Relaxed structures from a DFT study of these cases:
- tricarbonyl(cycloheptatriene)molybdenum adsorbed on a full inhibitor layer of trimethoxy(propyl)silane (bound by Si(nPr)(OMe)3 → SiC5H13O2* + CH2O* + ½ H2; 2.0 per nm²) on bare Mo(110)
- the reaction Mo(cht)(CO)3 → Mo(cht)(CO)3* (between the inhibitors; Mo(cht)(CO)3 = tricarbonyl(cycloheptatriene)molybdenum) at a full inhibitor layer of trimethoxy(propyl)silane (bound by Si(nPr)(OMe)3 → SiC5H13O2* + CH2O* + ½ H2; 2.0 per nm²) on bare Mo(110)
- the reaction [CH2O]* + Mo(cht)(CO)3 → [CH2O]Mo(cht)(CO)2* + CO (Mo(cht)(CO)3 = tricarbonyl(cycloheptatriene)molybdenum) at a full inhibitor layer of trimethoxy(propyl)silane (bound by Si(nPr)(OMe)3 → SiC5H13O2* + CH2O* + ½ H2; 2.0 per nm²) on bare Mo(110)
- tricarbonyl(cycloheptatriene)molybdenum adsorbed on a full inhibitor layer of trimethoxy(propyl)silane (bound by Si(nPr)(OMe)3 → SiC5H13O2* + CH2O* + ½ H2; 2.0 per nm²), less one molecule per cell, on bare Mo(110)
- the reaction Mo(cht)(CO)3 → Mo(cht)(CO)2* + CO* (Mo(cht)(CO)3 = tricarbonyl(cycloheptatriene)molybdenum) at a full inhibitor layer of trimethoxy(propyl)silane (bound by Si(nPr)(OMe)3 → SiC5H13O2* + CH2O* + ½ H2; 2.0 per nm²), less one molecule per cell, on bare Mo(110)

They can include metastable forms and reference structures, such as a clean host or a free molecule. Learned potentials proposed many of the starting structures, and made any amorphous part.

A slab (C28H53Mo89O12Si3), relaxed in r2SCAN+rVV10 with the first 44 atoms held:
185
Lattice="12.9631 0 0 -6.1003 11.8623 0 0 0 30" pbc="T T F"
Mo 6.482 0 6
Mo 9.15 0.539 6
Mo 11.819 1.078 6
Mo 1.525 1.618 6
Mo 4.194 2.157 6
Mo 6.863 2.696 6
Mo 9.532 3.235 6
Mo -0.762 3.774 6
Mo 1.906 4.314 6
Mo 4.575 4.853 6
Mo 7.244 5.392 6
Mo -3.05 5.931 6
Mo -0.381 6.47 6
Mo 2.288 7.01 6
Mo 4.957 7.549 6
Mo 7.625 8.088 6
Mo -2.669 8.627 6
Mo 0 9.166 6
Mo 2.669 9.706 6
Mo 5.338 10.245 6
Mo -4.957 10.784 6
Mo -2.288 11.323 6
Mo 0 0 8.223
Mo 2.669 0.539 8.223
Mo 5.338 1.078 8.223
Mo 8.007 1.618 8.223
Mo 10.676 2.157 8.223
Mo 0.381 2.696 8.223
Mo 3.05 3.235 8.223
Mo 5.719 3.774 8.223
Mo 8.388 4.314 8.223
Mo -1.906 4.853 8.223
Mo 0.763 5.392 8.223
Mo 3.431 5.931 8.223
Mo 6.1 6.47 8.223
Mo 8.769 7.01 8.223
Mo -1.525 7.549 8.223
Mo 1.144 8.088 8.223
Mo 3.813 8.627 8.223
Mo 6.482 9.166 8.223
Mo -3.813 9.706 8.223
Mo -1.144 10.245 8.223
Mo 1.525 10.784 8.223
Mo 4.194 11.323 8.223
Mo 4.196 2.178 10.416
Mo 7.222 5.41 10.436
Mo -0.38 6.481 10.399
Mo 2.665 9.703 10.426
Mo -4.992 10.784 10.443
Mo -2.303 11.312 10.435
Mo 0.402 11.857 10.441
Mo 9.147 0.537 10.505
Mo 11.816 1.068 10.468
Mo 1.52 1.616 10.45
Mo 6.88 2.702 10.477
Mo 9.539 3.213 10.475
Mo -0.762 3.757 10.466
Mo 1.916 4.32 10.457
Mo 4.578 4.857 10.475
Mo 9.906 5.934 10.475
Mo 2.301 7.007 10.459
Mo 4.972 7.555 10.459
Mo 7.64 8.102 10.477
Mo -2.664 8.624 10.457
Mo 0.013 9.182 10.468
Mo 5.324 10.243 10.465
Mo 5.26 1.099 12.464
Mo 0.013 0.012 12.557
Mo 2.662 0.562 12.596
Mo 0.444 2.71 12.633
Mo 3.045 3.222 12.596
Mo 8.409 4.315 12.611
Mo -1.847 4.873 12.629
Mo 0.721 5.421 12.554
Mo 6.128 6.446 12.554
Mo -1.5 7.57 12.613
Mo 1.117 8.095 12.608
Mo 3.85 8.626 12.595
Mo -3.82 9.774 12.575
Mo 4.207 11.303 12.631
Mo 10.665 2.146 12.682
Mo 5.787 3.819 12.714
Mo 3.476 5.932 12.677
Mo 8.809 6.968 12.686
Mo 6.512 9.152 12.73
Mo -1.192 10.196 12.689
Mo 1.493 10.772 12.687
Mo 7.98 1.6 12.752
C 1.553 4.172 14.298
O 2.95 4.457 14.271
O -2.75 7.65 14.299
C -2.549 9.066 14.33
O 0.221 10.578 14.374
C 1.132 9.527 14.492
H 1.03 5.156 14.553
H -3.548 9.559 14.588
H 0.623 8.531 14.657
Si 5.809 1.746 14.778
Si 9.568 3.953 14.815
O 10.314 2.382 14.883
O 5.688 3.439 14.911
O -1.973 4.918 14.86
O 6.361 8.975 14.925
O 7.489 1.497 15.02
Si 4.641 8.966 14.981
H 3.04 1.309 15.113
H 1.312 3.509 15.14
H -1.906 9.366 15.166
H 1.865 9.705 15.28
H 4.575 6.646 15.644
H 2.198 7.34 15.613
H 8.954 0.213 15.658
H 11.386 0.86 15.725
H -0.754 2.432 15.735
H -0.694 6.28 15.687
O 4.256 10.372 15.823
C 11.246 1.932 15.868
C -1.158 5.325 15.945
H 8.104 8.419 15.859
H 6.029 5.11 16.039
H 7.789 6.061 15.969
C 7.267 9.102 16.016
C 8.075 0.713 16.057
C 5.414 4.214 16.072
H 4.363 4.491 16.074
H -0.377 4.589 16.15
H 7.633 10.13 16.072
C 4.855 1.049 16.25
C 3.368 1.41 16.163
C 4.253 7.543 16.181
H -1.136 11.821 16.194
H 3.226 2.471 16.4
H 1.266 11.82 16.41
C 8.832 4.258 16.531
C 2.775 7.411 16.543
H 7.942 3.631 16.638
H 9.354 6.358 16.634
H 1.405 0.759 16.814
H -1.763 5.449 16.844
C 8.467 5.727 16.764
H -3.465 11.354 16.834
H 8.355 1.365 16.891
H 10.858 2.129 16.872
H 2.646 5.274 16.884
H -1.853 8.191 16.877
H -0.11 9.781 16.919
C 2.458 0.554 17.029
H 5.65 3.639 16.971
H 2.433 8.323 17.047
H 6.765 8.845 16.95
H 4.866 7.591 17.094
H 5.275 1.358 17.214
C 4.473 10.566 17.211
H 9.534 3.925 17.309
C 2.437 6.206 17.412
H 5.493 10.909 17.412
H 3.78 11.333 17.571
H 1.374 6.202 17.674
C -1.245 8.213 17.776
C -0.208 9.156 17.801
H 4.297 9.65 17.784
H 2.626 0.725 18.093
C 7.843 5.979 18.132
H 6.889 5.457 18.233
H 3.016 6.203 18.341
H 7.665 7.042 18.311
H -2.663 6.914 18.684
C -1.683 7.353 18.837
H 1.186 10.418 18.797
H 8.49 5.609 18.934
C 0.646 9.482 18.907
O -4.634 9.913 19.18
C -3.506 9.754 19.383
O 4.658 0.802 19.723
Mo -1.574 9.54 19.687
C -1.484 11.51 19.683
H 0.999 6.712 19.859
C -1.101 7.178 20.077
C 0.741 8.844 20.129
C 0.353 7.412 20.404
H -1.682 6.616 20.799
H 1.338 9.343 20.883
H 0.501 7.215 21.465
C -1.867 9.613 21.646
O -2.001 9.601 22.789

A slab (C28H53Mo89O12Si3), relaxed in r2SCAN+rVV10 with the first 44 atoms held:
185
Lattice="12.9631 0 0 -6.1003 11.8623 0 0 0 30" pbc="T T F"
Mo 6.482 0 6
Mo 9.15 0.539 6
Mo 11.819 1.078 6
Mo 1.525 1.618 6
Mo 4.194 2.157 6
Mo 6.863 2.696 6
Mo 9.532 3.235 6
Mo -0.762 3.774 6
Mo 1.906 4.314 6
Mo 4.575 4.853 6
Mo 7.244 5.392 6
Mo -3.05 5.931 6
Mo -0.381 6.47 6
Mo 2.288 7.01 6
Mo 4.957 7.549 6
Mo 7.625 8.088 6
Mo -2.669 8.627 6
Mo 0 9.166 6
Mo 2.669 9.706 6
Mo 5.338 10.245 6
Mo -4.957 10.784 6
Mo -2.288 11.323 6
Mo 0 0 8.223
Mo 2.669 0.539 8.223
Mo 5.338 1.078 8.223
Mo 8.007 1.618 8.223
Mo 10.676 2.157 8.223
Mo 0.381 2.696 8.223
Mo 3.05 3.235 8.223
Mo 5.719 3.774 8.223
Mo 8.388 4.314 8.223
Mo -1.906 4.853 8.223
Mo 0.763 5.392 8.223
Mo 3.431 5.931 8.223
Mo 6.1 6.47 8.223
Mo 8.769 7.01 8.223
Mo -1.525 7.549 8.223
Mo 1.144 8.088 8.223
Mo 3.813 8.627 8.223
Mo 6.482 9.166 8.223
Mo -3.813 9.706 8.223
Mo -1.144 10.245 8.223
Mo 1.525 10.784 8.223
Mo 4.194 11.323 8.223
Mo 4.197 2.177 10.422
Mo 7.222 5.409 10.435
Mo -0.379 6.483 10.399
Mo 2.664 9.704 10.425
Mo -4.993 10.784 10.44
Mo -2.302 11.314 10.436
Mo 0.4 11.859 10.446
Mo 9.147 0.535 10.502
Mo 11.816 1.068 10.469
Mo 1.522 1.617 10.452
Mo 6.878 2.7 10.478
Mo 9.54 3.213 10.474
Mo -0.76 3.758 10.465
Mo 1.917 4.32 10.457
Mo 4.577 4.856 10.475
Mo 9.907 5.934 10.475
Mo 2.301 7.007 10.459
Mo 4.972 7.554 10.459
Mo 7.639 8.101 10.475
Mo -2.664 8.624 10.456
Mo 0.013 9.184 10.469
Mo 5.323 10.243 10.465
Mo 5.253 1.101 12.489
Mo 0.012 0.006 12.554
Mo 2.663 0.558 12.597
Mo 0.451 2.71 12.635
Mo 3.046 3.217 12.608
Mo 8.416 4.315 12.611
Mo -1.843 4.873 12.626
Mo 0.722 5.422 12.551
Mo 6.128 6.448 12.553
Mo -1.503 7.573 12.614
Mo 1.116 8.097 12.608
Mo 3.846 8.628 12.594
Mo -3.823 9.766 12.565
Mo 4.208 11.297 12.631
Mo 7.988 1.6 12.744
Mo 10.671 2.146 12.679
Mo 5.792 3.818 12.712
Mo 3.476 5.933 12.674
Mo 8.81 6.963 12.685
Mo 6.513 9.152 12.729
Mo -1.193 10.197 12.691
Mo 1.496 10.769 12.69
C 1.556 4.179 14.3
O 2.951 4.474 14.268
O -2.75 7.648 14.302
C -2.559 9.065 14.325
O 0.216 10.581 14.377
H 1.028 5.166 14.544
C 1.127 9.528 14.495
H -3.568 9.547 14.568
H 0.617 8.534 14.659
Si 5.845 1.763 14.796
Si 9.583 3.953 14.815
O 10.343 2.389 14.879
O 5.74 3.462 14.906
O -1.968 4.931 14.858
O 6.345 8.921 14.923
O 7.54 1.509 14.983
Si 4.624 8.956 14.986
H 1.32 3.532 15.155
H -1.934 9.378 15.168
H 1.858 9.704 15.286
H -3.37 11.831 15.327
H 9.049 0.276 15.613
H 2.153 7.334 15.633
H 11.399 0.86 15.733
H -0.716 2.419 15.713
H 3.334 2.364 15.687
H -0.659 6.263 15.688
H 4.532 6.645 15.654
O 4.279 10.373 15.825
C 11.276 1.937 15.862
C -1.14 5.316 15.942
H 8.101 8.433 15.871
C 8.138 0.717 16.007
C 5.447 4.263 16.045
H 4.387 4.504 16.048
H 6.034 5.176 15.977
H 7.822 6.067 15.98
C 7.243 9.092 16.016
H -0.373 4.564 16.139
H 7.58 10.131 16.063
C 4.212 7.543 16.191
C 2.575 0.463 16.297
H 1.534 0.797 16.327
H 1.361 11.775 16.309
H 5.071 0.066 16.387
C 5.022 1.158 16.377
C 3.55 1.619 16.463
C 8.851 4.253 16.534
H 7.956 3.634 16.642
H 9.389 6.35 16.645
C 2.735 7.397 16.56
H -1.74 5.445 16.844
C 8.498 5.724 16.773
H -1.837 8.134 16.824
H -0.301 9.92 16.773
H 8.364 1.35 16.872
H 10.901 2.153 16.867
H 2.636 5.25 16.853
H 5.707 3.726 16.959
H 6.746 8.829 16.951
H 4.828 7.59 17.101
H 2.386 8.295 17.084
H -3.38 11.57 17.076
C 4.452 10.556 17.22
H 5.594 1.496 17.25
H 9.552 3.912 17.308
H 3.374 2.113 17.421
C 2.422 6.167 17.406
H 5.472 10.876 17.456
H 3.763 11.335 17.56
H 1.363 6.141 17.686
C -1.233 8.271 17.716
C -0.321 9.335 17.687
H 4.238 9.642 17.782
C 7.879 5.977 18.142
H 6.93 5.445 18.25
H 3.016 6.148 18.325
H 7.69 7.039 18.316
H 0.891 10.822 18.609
H -2.478 6.85 18.701
C -1.557 7.412 18.818
C 0.485 9.827 18.768
H 8.534 5.62 18.943
O -4.798 9.691 19.091
C -3.658 9.627 19.285
O 4.024 0.872 19.548
C -1.916 11.592 19.521
Mo -1.716 9.629 19.577
H 1.194 7.173 19.759
C 0.675 9.256 20.011
C -0.938 7.368 20.052
C 0.486 7.792 20.323
H 1.205 9.855 20.741
H -1.429 6.774 20.814
H 0.698 7.633 21.38
C -2.011 9.727 21.533
O -2.143 9.734 22.677

A slab (C28H53Mo89O12Si3), relaxed in r2SCAN+rVV10 with the first 44 atoms held:
185
Lattice="12.9631 0 0 -6.1003 11.8623 0 0 0 30" pbc="T T F"
Mo 6.482 0 6
Mo 9.15 0.539 6
Mo 11.819 1.078 6
Mo 1.525 1.618 6
Mo 4.194 2.157 6
Mo 6.863 2.696 6
Mo 9.532 3.235 6
Mo -0.762 3.774 6
Mo 1.906 4.314 6
Mo 4.575 4.853 6
Mo 7.244 5.392 6
Mo -3.05 5.931 6
Mo -0.381 6.47 6
Mo 2.288 7.01 6
Mo 4.957 7.549 6
Mo 7.625 8.088 6
Mo -2.669 8.627 6
Mo 0 9.166 6
Mo 2.669 9.706 6
Mo 5.338 10.245 6
Mo -4.957 10.784 6
Mo -2.288 11.323 6
Mo 0 0 8.223
Mo 2.669 0.539 8.223
Mo 5.338 1.078 8.223
Mo 8.007 1.618 8.223
Mo 10.676 2.157 8.223
Mo 0.381 2.696 8.223
Mo 3.05 3.235 8.223
Mo 5.719 3.774 8.223
Mo 8.388 4.314 8.223
Mo -1.906 4.853 8.223
Mo 0.763 5.392 8.223
Mo 3.431 5.931 8.223
Mo 6.1 6.47 8.223
Mo 8.769 7.01 8.223
Mo -1.525 7.549 8.223
Mo 1.144 8.088 8.223
Mo 3.813 8.627 8.223
Mo 6.482 9.166 8.223
Mo -3.813 9.706 8.223
Mo -1.144 10.245 8.223
Mo 1.525 10.784 8.223
Mo 4.194 11.323 8.223
Mo 1.551 1.59 10.408
Mo 4.196 2.178 10.444
Mo -0.807 3.801 10.413
Mo 9.872 5.944 10.441
Mo -0.388 6.457 10.4
Mo 2.29 7.006 10.425
Mo -2.689 8.632 10.441
Mo 0.02 9.181 10.444
Mo 2.684 9.708 10.4
Mo -4.975 10.789 10.443
Mo -2.284 11.295 10.395
Mo 0.393 11.848 10.42
Mo 9.15 0.539 10.539
Mo 11.807 1.084 10.523
Mo 6.887 2.713 10.495
Mo 9.508 3.227 10.485
Mo 1.918 4.34 10.476
Mo 4.578 4.843 10.482
Mo 7.251 5.401 10.489
Mo 4.973 7.527 10.46
Mo 7.613 8.132 10.453
Mo 5.344 10.261 10.475
Mo 5.318 1.048 12.445
Mo 0.471 2.751 12.525
Mo -1.495 7.57 12.487
Mo 2.661 0.485 12.569
Mo -1.918 4.845 12.561
Mo 6.126 6.456 12.578
Mo 1.145 8.094 12.557
Mo 3.829 8.624 12.579
Mo -3.811 9.751 12.612
Mo 7.987 1.576 12.691
Mo 3.059 3.202 12.705
Mo 5.786 3.78 12.679
Mo 8.423 4.334 12.735
Mo 0.75 5.449 12.668
Mo 3.404 5.9 12.731
Mo 8.749 7.031 12.718
Mo 6.457 9.204 12.674
Mo -1.194 10.182 12.669
Mo 1.456 10.706 12.678
Mo 4.128 11.261 12.739
Mo -0.027 0.086 12.805
Mo 10.728 2.203 12.814
C 1.417 1.621 14.099
C -0.826 3.631 14.073
C 11.458 0.656 14.262
O 2.744 1.682 14.323
O 3.388 4.591 14.341
O -0.717 4.967 14.289
O -3.624 8.571 14.304
C -2.216 8.797 14.304
O 0.203 10.529 14.342
O 10.119 0.738 14.372
H -1.723 7.787 14.505
C 1.076 9.449 14.486
C 2.225 5.354 14.552
H 0.548 8.47 14.641
Si 5.793 1.663 14.806
H 1.382 4.72 14.826
O 5.752 3.369 14.891
O 6.291 9.07 14.906
O 7.455 1.299 14.97
O 8.386 4.411 14.996
Si 4.572 8.83 14.989
Mo -0.234 2.057 15.143
Si 8.748 6.076 15.081
H -1.926 9.399 15.17
H 2.389 6.13 15.294
H 1.809 9.614 15.274
H 9.478 2.779 15.607
H -4.945 9.949 15.592
H 2.49 11.562 15.586
O -2.69 6.013 15.758
C 6.961 9.917 15.849
O 4.011 10.191 15.77
H 6.543 10.921 15.806
H 5.949 5.155 15.854
H 4.41 6.526 15.916
C 7.954 0.46 16.014
C 8.809 3.526 16.031
H -2.392 11.375 16.044
C 5.567 4.16 16.06
H 6.765 7.074 16.197
H 4.51 4.217 16.314
C 4.292 7.522 16.35
H -0.751 10.898 16.337
H 2.317 2.889 16.378
H -1.035 7.004 16.434
H 2.114 7.638 16.374
C 5 1.172 16.459
H 7.939 3.035 16.455
C 7.79 6.868 16.495
H 4.131 1.825 16.582
H -1.682 4.087 16.644
H 0.647 4.551 16.564
H 8.261 7.855 16.553
H 1.035 11.853 16.556
H 8.546 1.058 16.711
C -1.526 11.583 16.685
C 1.362 2.544 16.764
C 0.361 3.54 16.826
H 9.321 4.088 16.808
C -2.051 6.752 16.763
H 2.219 0.61 16.89
H 6.118 3.726 16.895
H 6.839 9.505 16.854
C -1.021 3.288 16.961
H -2.575 7.684 17.004
C 2.947 7.602 17.085
H 5.088 7.61 17.099
C 4.225 10.593 17.104
H 4.777 11.53 17.093
C 1.358 1.176 17.22
H 5.706 1.472 17.248
H 10.39 1.878 17.275
C 11.46 2.036 17.345
H 2.77 5.478 17.517
H 2.881 8.539 17.642
H 3.263 10.756 17.603
H -1.965 6.159 17.682
H 4.787 9.856 17.687
H 7.175 5.356 17.921
C 7.835 6.227 17.886
C 0.442 0.549 17.99
C 2.747 6.435 18.046
H 8.837 5.849 18.108
C -1.838 11.273 18.145
H -2.213 10.252 18.265
H -5.501 11.372 18.257
C 12.165 1.241 18.445
H 3.517 0.093 18.559
H 1.791 6.5 18.573
H 3.544 6.411 18.795
H 6.422 7.589 18.828
H -0.935 11.367 18.755
H 11.47 0.523 18.88
C 7.435 7.209 18.985
H 8.111 8.069 18.997
H -0.545 1.942 19.252
H 7.465 6.746 19.974

A slab (C28H53Mo89O12Si3), relaxed in r2SCAN+rVV10 with the first 44 atoms held:
185
Lattice="12.9631 0 0 -6.1003 11.8623 0 0 0 30" pbc="T T F"
Mo 6.482 0 6
Mo 9.15 0.539 6
Mo 11.819 1.078 6
Mo 1.525 1.618 6
Mo 4.194 2.157 6
Mo 6.863 2.696 6
Mo 9.532 3.235 6
Mo -0.762 3.774 6
Mo 1.906 4.314 6
Mo 4.575 4.853 6
Mo 7.244 5.392 6
Mo -3.05 5.931 6
Mo -0.381 6.47 6
Mo 2.288 7.01 6
Mo 4.957 7.549 6
Mo 7.625 8.088 6
Mo -2.669 8.627 6
Mo 0 9.166 6
Mo 2.669 9.706 6
Mo 5.338 10.245 6
Mo -4.957 10.784 6
Mo -2.288 11.323 6
Mo 0 0 8.223
Mo 2.669 0.539 8.223
Mo 5.338 1.078 8.223
Mo 8.007 1.618 8.223
Mo 10.676 2.157 8.223
Mo 0.381 2.696 8.223
Mo 3.05 3.235 8.223
Mo 5.719 3.774 8.223
Mo 8.388 4.314 8.223
Mo -1.906 4.853 8.223
Mo 0.763 5.392 8.223
Mo 3.431 5.931 8.223
Mo 6.1 6.47 8.223
Mo 8.769 7.01 8.223
Mo -1.525 7.549 8.223
Mo 1.144 8.088 8.223
Mo 3.813 8.627 8.223
Mo 6.482 9.166 8.223
Mo -3.813 9.706 8.223
Mo -1.144 10.245 8.223
Mo 1.525 10.784 8.223
Mo 4.194 11.323 8.223
Mo 1.552 1.59 10.408
Mo 4.196 2.178 10.444
Mo -0.807 3.8 10.413
Mo 9.872 5.943 10.442
Mo -0.388 6.457 10.4
Mo 2.29 7.006 10.425
Mo -2.689 8.631 10.442
Mo 0.02 9.181 10.444
Mo 2.684 9.708 10.4
Mo -4.974 10.788 10.443
Mo -2.284 11.295 10.396
Mo 0.393 11.847 10.419
Mo 9.15 0.539 10.539
Mo 11.807 1.085 10.522
Mo 6.887 2.713 10.495
Mo 9.507 3.226 10.485
Mo 1.918 4.34 10.476
Mo 4.578 4.844 10.482
Mo 7.251 5.401 10.489
Mo 4.973 7.527 10.46
Mo 7.613 8.131 10.453
Mo 5.344 10.261 10.475
Mo 5.319 1.047 12.444
Mo 0.473 2.749 12.524
Mo -1.495 7.569 12.488
Mo 2.661 0.485 12.569
Mo -1.918 4.845 12.561
Mo 6.126 6.456 12.579
Mo 1.146 8.094 12.557
Mo 3.83 8.624 12.579
Mo -3.811 9.751 12.612
Mo 7.986 1.575 12.691
Mo 3.061 3.201 12.705
Mo 5.787 3.779 12.68
Mo 8.422 4.334 12.736
Mo 0.75 5.449 12.668
Mo 3.404 5.9 12.731
Mo 8.749 7.03 12.718
Mo 6.456 9.203 12.675
Mo -1.194 10.181 12.669
Mo 1.457 10.706 12.678
Mo 4.128 11.262 12.736
Mo -0.026 0.085 12.803
Mo 10.729 2.203 12.814
C 1.424 1.628 14.101
C -0.824 3.629 14.075
C 11.459 0.655 14.262
O 2.75 1.684 14.324
O 3.389 4.593 14.34
O -0.716 4.965 14.29
O -3.625 8.571 14.304
C -2.216 8.796 14.304
O 0.203 10.529 14.341
O 10.12 0.735 14.371
H -1.723 7.787 14.506
C 1.079 9.451 14.486
C 2.222 5.35 14.552
H 0.552 8.47 14.642
Si 5.793 1.661 14.807
H 1.383 4.712 14.825
O 5.751 3.367 14.892
O 6.291 9.074 14.908
O 7.455 1.296 14.971
O 8.385 4.411 14.996
Si 4.573 8.83 14.99
Mo -0.233 2.054 15.142
Si 8.747 6.075 15.081
H -1.927 9.399 15.169
H 2.384 6.126 15.294
H 1.812 9.619 15.273
H 9.469 2.774 15.605
H -4.946 9.957 15.592
H 2.522 11.589 15.599
O -2.692 6.013 15.757
O 4.009 10.189 15.774
H 6.541 10.924 15.812
H 5.951 5.151 15.86
H 4.409 6.524 15.909
C 6.96 9.921 15.852
C 7.949 0.458 16.02
C 8.806 3.525 16.03
C 5.565 4.156 16.062
H -2.402 11.377 16.054
H 6.764 7.075 16.195
H 4.506 4.218 16.313
C 4.292 7.518 16.347
H -0.759 10.893 16.325
H 2.316 2.872 16.394
H -1.035 6.999 16.436
H 2.115 7.635 16.37
C 5.002 1.168 16.46
H 7.935 3.041 16.46
C 7.789 6.868 16.494
H 1.029 11.815 16.527
H 4.135 1.823 16.589
H -1.678 4.085 16.635
H 0.653 4.54 16.568
H 8.259 7.855 16.552
H 8.497 1.065 16.746
C -1.528 11.579 16.685
C 1.358 2.53 16.774
C 0.36 3.531 16.83
H 9.325 4.086 16.804
C -2.052 6.751 16.763
H 2.224 0.601 16.935
H 6.11 3.719 16.899
H 6.842 9.506 16.856
C -1.022 3.284 16.954
H -2.574 7.684 17.003
C 2.947 7.596 17.082
H 5.088 7.603 17.097
C 4.223 10.584 17.111
H 4.78 11.518 17.105
C 1.356 1.167 17.248
H 5.712 1.463 17.247
H 10.391 1.865 17.242
C 11.46 2.023 17.321
H 2.771 5.471 17.508
H 2.881 8.531 17.642
H 3.261 10.749 17.609
H -1.969 6.157 17.682
H 4.782 9.842 17.691
H 7.171 5.356 17.92
C 7.832 6.226 17.885
C 0.435 0.547 18.017
C 2.746 6.426 18.04
H 8.833 5.847 18.107
C -1.821 11.264 18.148
H -2.197 10.244 18.269
H -5.507 11.375 18.303
C 12.15 1.244 18.443
H 3.543 0.085 18.575
H 1.79 6.489 18.565
H -0.909 11.352 18.746
H 3.542 6.401 18.79
H 6.422 7.591 18.826
H 11.449 0.531 18.88
C 7.434 7.208 18.985
H 8.112 8.067 18.997
H -0.572 1.956 19.243
H 7.462 6.744 19.973

A slab (C18H45Mo88O9Si3), relaxed in r2SCAN+rVV10 with the first 44 atoms held:
163
Lattice="12.9631 0 0 -6.1003 11.8623 0 0 0 27.5" pbc="T T F"
Mo 6.482 0 6
Mo 9.15 0.539 6
Mo 11.819 1.078 6
Mo 1.525 1.618 6
Mo 4.194 2.157 6
Mo 6.863 2.696 6
Mo 9.532 3.235 6
Mo -0.762 3.774 6
Mo 1.906 4.314 6
Mo 4.575 4.853 6
Mo 7.244 5.392 6
Mo -3.05 5.931 6
Mo -0.381 6.47 6
Mo 2.288 7.01 6
Mo 4.957 7.549 6
Mo 7.625 8.088 6
Mo -2.669 8.627 6
Mo 0 9.166 6
Mo 2.669 9.706 6
Mo 5.338 10.245 6
Mo -4.957 10.784 6
Mo -2.288 11.323 6
Mo 0 0 8.223
Mo 2.669 0.539 8.223
Mo 5.338 1.078 8.223
Mo 8.007 1.618 8.223
Mo 10.676 2.157 8.223
Mo 0.381 2.696 8.223
Mo 3.05 3.235 8.223
Mo 5.719 3.774 8.223
Mo 8.388 4.314 8.223
Mo -1.906 4.853 8.223
Mo 0.763 5.392 8.223
Mo 3.431 5.931 8.223
Mo 6.1 6.47 8.223
Mo 8.769 7.01 8.223
Mo -1.525 7.549 8.223
Mo 1.144 8.088 8.223
Mo 3.813 8.627 8.223
Mo 6.482 9.166 8.223
Mo -3.813 9.706 8.223
Mo -1.144 10.245 8.223
Mo 1.525 10.784 8.223
Mo 4.194 11.323 8.223
Mo 4.195 2.174 10.422
Mo 7.223 5.408 10.434
Mo -0.378 6.485 10.399
Mo 2.666 9.705 10.427
Mo -4.99 10.786 10.442
Mo -2.299 11.316 10.44
Mo 9.148 0.533 10.504
Mo 11.813 1.067 10.469
Mo 1.52 1.618 10.452
Mo 6.88 2.698 10.475
Mo 9.537 3.213 10.474
Mo -0.763 3.759 10.464
Mo 1.915 4.319 10.456
Mo 4.575 4.857 10.471
Mo 9.906 5.936 10.469
Mo 2.3 7.006 10.456
Mo 4.972 7.552 10.456
Mo 7.64 8.103 10.478
Mo -2.663 8.629 10.456
Mo 0.016 9.187 10.466
Mo 5.327 10.244 10.467
Mo 0.397 11.861 10.451
Mo 5.247 1.112 12.499
Mo 0.719 5.427 12.55
Mo 2.658 0.559 12.594
Mo 0.449 2.713 12.632
Mo 3.043 3.224 12.61
Mo 8.438 4.32 12.619
Mo -1.848 4.878 12.618
Mo 6.125 6.447 12.555
Mo -1.498 7.573 12.601
Mo 1.118 8.104 12.607
Mo 3.84 8.627 12.58
Mo -3.819 9.776 12.586
Mo -6.083 11.861 12.559
Mo 7.982 1.608 12.745
Mo 10.672 2.133 12.672
Mo 5.784 3.822 12.684
Mo 3.465 5.936 12.668
Mo 8.81 6.966 12.668
Mo 6.526 9.147 12.713
Mo -1.191 10.198 12.7
Mo 1.496 10.776 12.693
Mo 4.216 11.291 12.652
C 1.515 4.178 14.31
O 2.911 4.474 14.269
O -2.784 7.635 14.261
C -2.544 9.045 14.344
O 0.216 10.583 14.372
C 1.129 9.534 14.501
H 0.976 5.155 14.565
H -3.534 9.556 14.599
H 0.636 8.534 14.677
Si 5.828 1.858 14.793
Si 9.67 3.926 14.81
O 10.439 2.367 14.894
O 5.74 3.562 14.876
O -1.845 4.859 14.882
O 6.309 8.702 14.931
O 7.515 1.566 14.986
Si 4.617 9.017 14.957
H 1.292 3.522 15.16
H -1.912 9.284 15.207
H 1.856 9.727 15.293
H 3.031 1.214 15.475
H -0.705 6.454 15.47
H 9.053 0.394 15.629
H 11.824 1.035 15.594
H -0.598 2.73 15.58
H 3.581 6.92 15.654
O 4.535 10.541 15.681
C 11.521 2.066 15.78
H 4.446 4.837 15.831
H 6.158 5.345 15.778
H 8.122 8.384 15.825
C 5.478 4.502 15.913
C -1.361 5.705 15.917
H 7.514 10.062 15.937
C 8.096 0.748 16.001
C 7.235 9.004 15.973
C 3.842 7.817 16.229
H 1.352 11.756 16.219
H 5.132 0.156 16.399
C 4.991 1.243 16.368
C 3.497 1.567 16.406
H 3.35 2.654 16.409
H 7.84 3.724 16.357
H 8.553 5.305 16.427
H -2.184 6.218 16.418
C 8.801 4.234 16.46
H 2.87 8.251 16.507
H -0.795 5.107 16.639
H 11.201 2.189 16.817
H 8.237 1.341 16.91
H 5.649 4.045 16.892
H 6.792 8.771 16.943
C 4.449 10.765 17.076
H 5.512 6.885 17.239
H 5.495 1.65 17.257
H 4.319 11.834 17.253
C 4.574 7.382 17.504
H 3.595 10.239 17.518
C 2.774 0.942 17.592
H 1.705 1.172 17.574
H 5.36 10.448 17.594
H -3.218 11.716 17.579
C 9.395 3.89 17.829
H 3.414 5.567 17.78
H 9.549 2.809 17.908
H 10.381 4.346 17.956
H 4.853 8.249 18.11
C 3.723 6.443 18.356
H 3.18 1.303 18.541
H 2.814 6.947 18.693
H 7.502 3.852 18.886
H 8.311 5.417 18.924
C 8.479 4.338 18.964
H 4.263 6.095 19.24
H 8.896 4.097 19.945
